Relaxed structures from a DFT study of As on N's site at the threading screw (c-type) dislocation in GaN (P63mc)

They can include metastable forms and reference structures, such as a clean host or a free molecule. Learned potentials proposed many of the starting structures, and made any amorphous part.

The defect in the dipole's cell (AsGa336N335, charge +1, net moment 1 μB), relaxed in r2SCAN:
672
Lattice="17.5781 -19.2567 2.5678 20.6375 19.2567 -2.5087 0 0 10.3674" pbc="T T T"
N 15.399 13.27 -1.384
N 16.973 10.523 -1.337
N 23.312 10.569 -1.305
N 24.897 13.332 -1.291
N 20.14 10.553 -1.242
N 18.55 13.311 -1.18
N 21.723 13.326 -1.157
N 23.296 16.094 -0.986
Ga 13.749 8.684 -0.918
Ga 26.518 8.738 -0.888
N 20.121 16.082 -0.936
Ga 15.354 11.425 -0.795
Ga 15.342 5.942 -0.663
Ga 24.904 6.008 -0.684
Ga 16.942 8.692 -0.684
Ga 23.322 8.737 -0.67
Ga 24.925 11.481 -0.732
Ga 20.132 8.717 -0.6
Ga 18.538 11.454 -0.615
Ga 21.73 11.473 -0.595
Ga 16.941 14.198 -0.559
Ga 18.537 5.96 -0.514
Ga 21.724 5.981 -0.519
Ga 20.132 14.21 -0.451
Ga 23.325 14.223 -0.506
Ga 23.307 3.246 -0.359
Ga 16.947 3.21 -0.334
Ga 20.132 3.225 -0.288
N 4.251 3.241 -0.249
Ga 18.53 16.95 -0.221
Ga 21.713 16.963 -0.215
Ga 12.195 0.46 0.015
Ga 15.378 0.465 -0.015
Ga 18.556 0.469 -0.007
Ga 21.718 0.481 -0.004
N 32.801 3.206 0.046
N 7.497 3.229 0.057
N 9.264 0.388 0.232
Ga 2.639 2.289 0.237
Ga 23.368 -2.271 0.364
Ga 5.831 2.286 0.354
Ga 34.466 2.265 0.413
Ga 13.822 -2.284 0.476
N 9.053 5.947 0.498
N 31.228 5.965 0.49
Ga 26.549 -2.276 0.601
Ga 31.245 2.251 0.727
N 29.56 3.203 0.686
N 10.619 8.7 0.692
N 29.657 8.735 0.739
Ga 24.967 -5.036 0.77
N 8.947 -3.144 0.774
N 10.739 3.211 0.803
N 7.43 -5.922 0.919
Ga 12.242 -5.021 0.906
Ga 10.633 -2.242 0.935
Ga 9.052 2.383 0.87
Ga 7.395 5.029 0.871
Ga 32.875 5.03 0.869
N 28.058 5.976 0.933
N 12.22 5.941 0.967
N 13.791 8.693 1.037
Ga 10.651 -7.765 1.142
Ga 26.554 -7.816 1.075
Ga 8.985 7.773 1.146
N 26.483 8.74 1.067
Ga 28.116 -5.087 1.186
N 31.418 -3.248 1.164
N 15.39 11.435 1.159
N 24.898 11.501 1.223
N 5.815 -3.163 1.316
N 26.417 3.253 1.321
Ga 29.705 5.041 1.326
N 15.368 5.918 1.294
N 24.876 5.989 1.27
N 16.961 8.685 1.27
N 23.302 8.736 1.284
N 18.551 11.464 1.339
Ga 29.737 -7.821 1.446
Ga 9.063 -4.981 1.362
N 13.796 3.135 1.432
Ga 10.582 5.019 1.387
N 18.545 5.934 1.44
N 21.716 5.957 1.435
N 20.132 8.71 1.353
N 21.721 11.486 1.358
N 16.976 14.221 1.394
N 23.308 14.255 1.449
Ga 7.478 -7.765 1.498
N 34.522 -3.173 1.543
Ga 29.711 -2.506 1.507
Ga 12.162 7.78 1.534
Ga 28.113 7.819 1.547
N 20.137 14.237 1.502
As 29.577 -0.141 1.623
N 27.846 0.516 1.627
N 16.964 3.165 1.622
N 23.299 3.2 1.596
Ga 13.756 10.527 1.648
Ga 31.35 -5.107 1.697
N 7.165 -0.371 1.661
N 20.137 3.183 1.667
Ga 26.522 10.576 1.716
N 18.55 16.992 1.733
N 21.716 17.002 1.739
Ga 5.878 -5.028 1.785
N 4.17 -0.391 1.808
Ga 28.026 2.408 1.845
Ga 26.497 5.112 1.815
Ga 15.345 7.777 1.837
Ga 24.918 7.836 1.846
Ga 7.399 -2.252 1.888
N 1.038 -0.411 1.863
N 32.925 -0.369 1.91
N 36.101 -0.418 1.94
N 15.406 0.393 1.94
N 18.572 0.418 1.949
N 24.884 0.43 1.918
Ga 13.748 5.023 1.863
Ga 16.952 10.52 1.895
Ga 23.33 10.57 1.927
Ga 15.374 13.243 1.853
Ga 24.93 13.323 1.938
N 12.247 0.288 1.97
N 21.737 0.43 1.952
Ga 12.226 2.217 2.048
Ga 18.541 7.789 1.994
Ga 21.731 7.812 1.997
Ga 20.139 10.548 1.989
Ga 18.547 13.281 2.049
Ga 16.944 5.039 2.091
Ga 23.32 5.075 2.073
Ga 21.735 13.304 2.073
Ga 4.254 -2.279 2.191
N 20.2 -2.328 2.248
Ga 32.914 -2.301 2.185
N 2.626 2.352 2.193
Ga 20.135 5.054 2.154
Ga 23.328 16.058 2.242
N 15.399 -16.028 2.326
N 18.614 -16.022 2.259
N 17.012 -2.339 2.269
N 23.398 -2.324 2.323
Ga 8.806 0.343 2.307
Ga 15.374 2.285 2.31
Ga 24.893 2.333 2.258
N 5.809 2.38 2.303
Ga 20.136 16.038 2.293
N 13.834 -2.363 2.428
Ga 18.551 2.299 2.387
Ga 21.727 2.313 2.381
N 34.464 2.349 2.375
N 17.004 -13.288 2.511
N 20.215 -13.284 2.512
N 18.612 -5.073 2.477
N 21.809 -5.067 2.522
N 18.61 -10.549 2.606
N 17.011 -7.813 2.628
N 20.213 -7.809 2.611
N 15.417 -5.082 2.579
N 26.626 -2.321 2.571
Ga 2.615 0.463 2.596
Ga 5.723 0.474 2.585
N 13.793 -13.29 2.669
N 23.427 -13.291 2.69
N 15.405 -10.551 2.688
N 21.817 -10.547 2.681
N 23.414 -7.804 2.748
N 25.009 -5.054 2.726
Ga 13.84 -0.461 2.747
Ga 16.993 -0.456 2.691
Ga 20.157 -0.448 2.689
Ga 23.312 -0.433 2.707
Ga 26.435 -0.419 2.723
Ga 34.553 0.447 2.714
Ga 37.686 0.455 2.683
N 31.29 2.484 2.715
Ga 17.024 -16.973 2.816
N 13.812 -7.816 2.795
N 8.967 2.27 2.826
N 7.424 5.059 2.824
N 32.867 5.12 2.823
N 25.017 -10.553 2.912
N 12.2 -10.537 2.917
N 12.231 -5.091 2.858
N 10.678 -2.422 2.895
Ga 31.615 0.649 2.897
N 26.603 -7.8 3.032
Ga 18.608 -3.204 2.968
Ga 21.789 -3.196 3
Ga 4.209 3.213 2.978
Ga 15.424 -14.223 3.14
Ga 18.612 -14.219 3.066
Ga 21.796 -14.221 3.148
N 10.61 -7.769 3.099
N 28.202 -5.05 3.147
Ga 15.439 -3.212 3.061
Ga 10.717 -0.536 3.104
N 9.032 7.764 3.104
Ga 17.019 -11.468 3.242
Ga 20.204 -11.466 3.24
Ga 17.025 -5.961 3.199
Ga 20.204 -5.955 3.174
Ga 24.983 -3.175 3.164
Ga 15.431 -8.717 3.343
Ga 18.614 -8.713 3.254
Ga 21.796 -8.71 3.318
Ga 23.385 -5.948 3.3
N 9.01 -4.989 3.322
Ga 7.381 3.178 3.27
Ga 32.936 3.268 3.27
N 10.627 4.968 3.349
N 29.641 5.054 3.284
Ga 13.831 -11.463 3.396
Ga 23.385 -11.471 3.4
N 29.784 -7.803 3.403
Ga 13.852 -5.973 3.381
Ga 12.301 -3.24 3.361
Ga 24.973 -8.717 3.533
N 7.434 -7.751 3.455
N 29.936 -2.454 3.495
N 12.204 7.749 3.491
N 28.069 7.806 3.504
Ga 12.24 -8.7 3.573
Ga 26.551 -5.956 3.602
N 31.417 -5.094 3.649
N 13.791 10.524 3.604
Ga 10.651 -11.459 3.69
Ga 10.655 -5.93 3.726
N 5.845 -4.978 3.743
Ga 28.181 -3.219 3.715
Ga 8.98 5.921 3.723
Ga 31.298 5.968 3.717
N 26.487 10.571 3.671
N 7.429 -2.17 3.846
N 27.983 2.303 3.79
N 13.795 4.983 3.82
N 26.46 5.065 3.769
N 15.377 7.761 3.792
N 24.892 7.815 3.8
N 16.966 10.533 3.848
N 15.38 13.298 3.804
Ga 9.064 -8.687 3.903
Ga 28.148 -8.723 3.867
Ga 29.663 3.239 3.892
N 18.552 7.779 3.947
N 21.723 7.798 3.95
Ga 10.572 8.691 3.919
N 20.138 10.553 3.942
N 23.311 10.569 3.88
N 24.896 13.332 3.893
Ga 29.746 -5.98 4.038
Ga 9.08 -3.163 3.979
N 12.241 2.174 3.993
Ga 10.564 3.134 3.996
N 16.965 5.01 4.045
N 23.303 5.045 4.027
Ga 29.703 8.732 3.967
N 18.547 13.311 4.003
N 21.722 13.326 4.027
Ga 7.479 -5.925 4.146
N 32.986 -2.272 4.135
N 4.256 -2.232 4.146
N 20.137 5.027 4.107
N 24.875 2.291 4.21
Ga 12.153 5.926 4.195
Ga 28.107 5.989 4.163
N 20.119 16.083 4.249
N 23.294 16.094 4.198
Ga 29.864 -0.687 4.254
N 15.381 2.245 4.264
N 18.556 2.263 4.34
N 21.725 2.276 4.334
Ga 13.749 8.69 4.265
Ga 26.519 8.738 4.296
Ga 31.394 -3.321 4.425
Ga 15.346 11.443 4.388
Ga 5.899 -3.174 4.541
N 2.652 0.503 4.548
N 5.852 0.536 4.517
Ga 15.342 5.945 4.521
Ga 24.911 6.003 4.502
Ga 16.94 8.698 4.499
Ga 23.323 8.736 4.515
Ga 24.924 11.481 4.452
N 16.974 -0.493 4.645
N 20.154 -0.484 4.643
N 37.689 0.494 4.636
Ga 26.493 3.279 4.555
Ga 20.132 8.718 4.584
Ga 18.536 11.455 4.57
Ga 21.73 11.473 4.589
Ga 16.939 14.199 4.625
N 13.774 -0.51 4.702
N 23.314 -0.478 4.66
N 26.426 -0.456 4.677
N 34.528 0.487 4.668
Ga 13.741 3.196 4.655
Ga 18.537 5.962 4.669
Ga 21.726 5.982 4.665
Ga 20.13 14.21 4.733
Ga 23.324 14.223 4.678
N 17.017 -16.916 4.773
Ga 34.535 -3.243 4.764
N 31.389 0.43 4.785
Ga 28.025 0.552 4.834
Ga 16.948 3.211 4.85
Ga 23.316 3.249 4.825
N 18.598 -3.228 4.923
Ga 7.509 -0.403 4.901
N 4.253 3.241 4.935
Ga 20.136 3.225 4.896
N 18.61 -14.173 5.02
N 15.391 -3.233 5.016
N 21.803 -3.224 4.956
Ga 4.266 -0.449 5.043
Ga 18.526 16.951 4.963
Ga 21.711 16.963 4.969
N 15.413 -14.174 5.096
N 21.804 -14.166 5.101
N 20.212 -5.965 5.128
N 25.018 -3.217 5.125
Ga 1.073 -0.463 5.094
N 10.464 -0.407 5.084
Ga 24.875 0.523 5.146
N 17.01 -11.439 5.195
N 20.211 -11.437 5.193
N 18.611 -8.702 5.207
N 17.006 -5.966 5.152
Ga 32.979 -0.534 5.153
Ga 36.119 -0.479 5.172
Ga 12.196 0.46 5.199
Ga 15.38 0.465 5.169
Ga 18.561 0.469 5.178
Ga 21.73 0.484 5.182
N 7.497 3.228 5.241
N 32.847 3.238 5.226
N 13.812 -11.426 5.35
N 15.407 -8.698 5.296
N 21.816 -8.704 5.271
N 13.796 -5.961 5.337
N 23.42 -5.964 5.256
N 12.165 -3.205 5.324
N 23.412 -11.45 5.353
N 9.264 0.388 5.416
Ga 2.641 2.289 5.421
Ga 18.615 -16.046 5.488
N 12.2 -8.695 5.529
N 25.016 -8.72 5.488
Ga 17.004 -2.285 5.499
Ga 20.189 -2.28 5.476
Ga 23.375 -2.265 5.546
Ga 5.832 2.285 5.537
Ga 15.442 -16.05 5.552
N 10.61 -11.45 5.646
N 26.619 -5.959 5.558
Ga 34.486 2.268 5.603
Ga 17.024 -13.295 5.74
Ga 20.201 -13.293 5.742
N 10.59 -5.931 5.685
Ga 18.609 -5.035 5.707
N 28.26 -3.171 5.667
Ga 13.823 -2.283 5.66
N 9.053 5.946 5.682
N 31.239 5.97 5.676
Ga 18.612 -10.541 5.837
N 28.198 -8.732 5.823
Ga 20.205 -7.788 5.841
Ga 15.425 -5.037 5.81
Ga 21.795 -5.031 5.751
Ga 26.56 -2.256 5.776
N 29.598 3.22 5.842
Ga 13.855 -13.273 5.897
Ga 23.38 -13.303 5.916
Ga 15.433 -10.535 5.919
Ga 21.795 -10.543 5.91
N 9.02 -8.692 5.859
Ga 17.021 -7.787 5.858
Ga 31.289 2.313 5.893
N 10.619 8.697 5.875
N 29.658 8.734 5.924
Ga 13.835 -7.785 6.026
Ga 23.389 -7.79 5.977
N 29.792 -5.96 5.992
Ga 24.975 -5.023 5.956
N 8.947 -3.144 5.958
N 10.74 3.21 5.987
Ga 24.979 -10.559 6.14
Ga 12.243 -10.533 6.144
N 7.43 -5.921 6.103
Ga 12.243 -5.02 6.089
Ga 10.634 -2.242 6.119
Ga 9.052 2.382 6.053
Ga 7.395 5.028 6.054
Ga 32.89 5.044 6.064
N 28.068 5.97 6.118
N 12.221 5.94 6.151
N 13.792 8.691 6.22
Ga 10.651 -7.763 6.326
Ga 26.565 -7.793 6.257
Ga 8.984 7.771 6.329
N 26.485 8.736 6.251
N 15.389 11.436 6.34
Ga 28.148 -5.015 6.362
N 31.368 -3.166 6.366
N 24.898 11.499 6.407
Ga 9.063 -4.98 6.546
N 5.815 -3.162 6.5
N 26.492 3.183 6.509
Ga 29.715 5.039 6.511
N 15.37 5.917 6.477
N 24.897 5.963 6.456
N 16.962 8.684 6.453
N 20.136 8.707 6.538
N 23.31 8.726 6.468
N 18.552 11.463 6.523
N 21.723 11.483 6.542
Ga 29.737 -7.802 6.629
N 13.799 3.134 6.616
Ga 10.582 5.019 6.571
N 18.549 5.932 6.624
N 21.726 5.95 6.619
N 16.976 14.221 6.579
N 23.308 14.254 6.632
Ga 7.477 -7.764 6.682
N 34.523 -3.177 6.722
Ga 12.163 7.778 6.717
Ga 28.115 7.814 6.731
N 20.137 14.236 6.685
Ga 29.724 -2.216 6.765
N 7.164 -0.371 6.846
N 28.242 0.373 6.849
N 16.969 3.164 6.806
N 23.327 3.186 6.782
Ga 13.757 10.524 6.831
Ga 31.324 -5.052 6.877
N 20.148 3.179 6.851
Ga 26.523 10.572 6.899
N 18.548 16.99 6.917
N 21.715 17.002 6.923
Ga 5.877 -5.028 6.969
N 1.032 -0.411 7.048
N 4.168 -0.391 6.993
Ga 28.129 2.313 6.998
Ga 13.75 5.022 7.047
Ga 26.524 5.071 6.99
Ga 15.346 7.775 7.02
Ga 24.926 7.821 7.027
Ga 15.372 13.245 7.03
Ga 7.399 -2.251 7.072
N 32.921 -0.399 7.097
N 36.083 -0.415 7.128
N 15.41 0.393 7.124
N 18.582 0.417 7.133
N 21.764 0.425 7.137
N 24.956 0.414 7.103
Ga 16.952 10.52 7.077
Ga 23.333 10.565 7.109
Ga 24.931 13.321 7.121
N 29.513 -0.275 7.232
N 12.249 0.288 7.154
Ga 12.227 2.217 7.232
Ga 18.543 7.788 7.177
Ga 21.735 7.807 7.18
Ga 20.14 10.546 7.172
Ga 18.546 13.281 7.233
Ga 16.947 5.038 7.275
Ga 20.14 5.051 7.338
Ga 23.331 5.064 7.257
Ga 21.736 13.302 7.256
N 18.618 -16.02 7.443
Ga 4.253 -2.279 7.375
N 20.205 -2.328 7.432
Ga 32.916 -2.315 7.373
Ga 24.93 2.316 7.443
N 2.623 2.351 7.377
Ga 23.327 16.057 7.425
N 15.411 -16.024 7.509
N 17.014 -2.338 7.453
N 23.409 -2.329 7.505
Ga 8.806 0.343 7.491
Ga 15.377 2.285 7.494
N 5.807 2.38 7.486
Ga 20.135 16.038 7.476
N 13.835 -2.363 7.611
Ga 18.557 2.298 7.57
Ga 21.742 2.309 7.563
N 34.451 2.337 7.562
N 17.008 -13.286 7.695
N 20.216 -13.284 7.696
N 18.613 -5.072 7.66
N 21.81 -5.067 7.706
N 26.639 -2.368 7.748
N 18.611 -10.548 7.79
N 17.012 -7.812 7.811
N 20.213 -7.808 7.795
N 15.418 -5.081 7.763
Ga 2.611 0.462 7.78
Ga 5.721 0.474 7.769
N 13.804 -13.279 7.854
N 23.427 -13.292 7.873
N 15.409 -10.547 7.873
N 21.817 -10.548 7.864
N 23.413 -7.806 7.931
N 25.006 -5.06 7.911
Ga 13.842 -0.461 7.93
Ga 16.999 -0.455 7.874
Ga 26.534 -0.457 7.862
Ga 20.17 -0.448 7.872
Ga 23.349 -0.439 7.889
Ga 34.515 0.44 7.911
Ga 31.408 0.537 7.863
Ga 37.674 0.453 7.867
N 31.243 2.421 7.859
Ga 17.031 -16.971 8.002
N 13.813 -7.814 7.979
N 12.232 -5.09 8.041
N 8.966 2.269 8.009
N 7.422 5.057 8.007
N 32.853 5.077 8.018
N 25.016 -10.557 8.095
N 12.203 -10.534 8.1
N 10.678 -2.422 8.078
N 26.6 -7.811 8.212
Ga 15.441 -3.211 8.244
Ga 18.611 -3.203 8.152
Ga 21.794 -3.195 8.183
Ga 4.207 3.212 8.162
Ga 15.429 -14.22 8.325
Ga 18.615 -14.219 8.25
Ga 21.797 -14.221 8.332
N 10.61 -7.769 8.283
N 28.2 -5.082 8.317
Ga 10.717 -0.536 8.287
N 9.03 7.76 8.287
Ga 17.021 -11.467 8.426
Ga 20.204 -11.466 8.424
Ga 18.614 -8.712 8.438
Ga 17.026 -5.96 8.383
Ga 20.204 -5.954 8.358
Ga 24.986 -3.179 8.354
Ga 15.433 -8.714 8.527
Ga 21.795 -8.711 8.501
Ga 23.383 -5.951 8.484
N 9.01 -4.99 8.506
Ga 12.301 -3.24 8.544
Ga 7.379 3.177 8.453
Ga 32.886 3.202 8.45
N 10.627 4.967 8.532
N 29.634 5.033 8.475
Ga 13.835 -11.457 8.582
Ga 23.384 -11.472 8.583
N 7.433 -7.752 8.639
N 29.785 -7.809 8.586
Ga 13.853 -5.972 8.565
Ga 24.97 -8.722 8.715
N 29.9 -2.45 8.726
N 12.204 7.745 8.675
N 28.068 7.803 8.687
Ga 12.24 -8.698 8.757
Ga 26.549 -5.97 8.777
N 31.409 -5.091 8.825
N 13.794 10.515 8.787
Ga 10.654 -11.456 8.874
Ga 10.655 -5.93 8.909
N 5.845 -4.978 8.927
Ga 28.172 -3.265 8.881
N 26.452 5.068 8.943
Ga 8.979 5.918 8.907
Ga 31.293 5.953 8.899
N 26.488 10.57 8.854
Ga 28.147 -8.726 9.049
N 7.429 -2.17 9.03
N 27.941 2.303 8.959
N 13.795 4.981 9.004
N 15.378 7.757 8.976
N 24.891 7.817 8.981
Ga 9.064 -8.688 9.087
Ga 29.639 3.218 9.09
N 18.555 7.775 9.13
N 21.724 7.797 9.133
Ga 10.57 8.684 9.103
Ga 29.746 -5.987 9.22
Ga 9.08 -3.163 9.162
N 12.24 2.173 9.177
Ga 10.563 3.132 9.179
N 16.965 5.009 9.229
N 23.301 5.041 9.21
Ga 29.703 8.728 9.151
Ga 7.479 -5.926 9.33
N 32.988 -2.28 9.32
N 4.256 -2.232 9.33
Ga 29.715 -0.647 9.317
N 20.137 5.026 9.29
Ga 28.102 5.986 9.345
N 15.379 2.244 9.447
N 24.864 2.278 9.396
Ga 12.152 5.923 9.379
N 18.553 2.262 9.524
N 21.718 2.273 9.516
Ga 31.394 -3.316 9.589
Ga 5.899 -3.174 9.725
N 2.65 0.503 9.732
N 5.851 0.536 9.701
Ga 26.461 3.3 9.735
N 16.97 -0.494 9.828
N 20.146 -0.487 9.824
N 23.292 -0.488 9.839
N 26.364 -0.52 9.812
N 31.341 0.392 9.797
N 37.681 0.492 9.819
Ga 13.739 3.195 9.838
N 13.773 -0.511 9.886
N 34.508 0.479 9.862
N 17.011 -16.918 9.958
Ga 34.532 -3.241 9.952
Ga 27.871 0.609 9.992
N 18.595 -3.23 10.106
N 21.797 -3.229 10.139
Ga 7.508 -0.403 10.084
N 18.607 -14.175 10.204
N 15.389 -3.234 10.2
Ga 4.264 -0.449 10.226
N 15.408 -14.181 10.279
N 21.802 -14.168 10.285
N 17.003 -5.968 10.336
N 20.208 -5.967 10.312
N 25.005 -3.231 10.316
Ga 1.068 -0.462 10.276
Ga 32.912 -0.508 10.283
N 10.463 -0.407 10.268
Ga 24.851 0.502 10.326
N 17.007 -11.442 10.379
N 20.208 -11.439 10.376
N 18.609 -8.704 10.391
N 23.412 -5.972 10.44
Ga 36.106 -0.48 10.351
N 23.408 -11.454 10.537
N 13.806 -11.441 10.536
N 15.404 -8.704 10.481
N 21.812 -8.708 10.455
N 13.794 -5.963 10.521
N 12.165 -3.206 10.508
Ga 15.429 -16.056 10.736
Ga 18.61 -16.048 10.672
N 12.199 -8.7 10.713
N 25.007 -8.733 10.671
N 26.597 -5.997 10.736
Ga 17.002 -2.286 10.682
Ga 20.186 -2.282 10.659
N 10.608 -11.461 10.831
N 28.199 -3.282 10.837
Ga 17.018 -13.299 10.924
Ga 20.198 -13.295 10.926
N 10.59 -5.933 10.868
Ga 18.607 -5.037 10.89
Ga 21.79 -5.035 10.935
Ga 18.609 -10.544 11.021
N 9.02 -8.696 11.043
N 28.194 -8.742 11.007
Ga 17.019 -7.79 11.042
Ga 20.202 -7.79 11.025
Ga 15.424 -5.038 10.994
Ga 13.841 -13.295 11.081
Ga 23.378 -13.306 11.1
Ga 15.428 -10.543 11.103
Ga 21.793 -10.546 11.094
Ga 13.833 -7.788 11.21
Ga 23.385 -7.795 11.16
N 29.791 -5.982 11.18
Ga 24.974 -10.567 11.324
Ga 12.241 -10.54 11.328
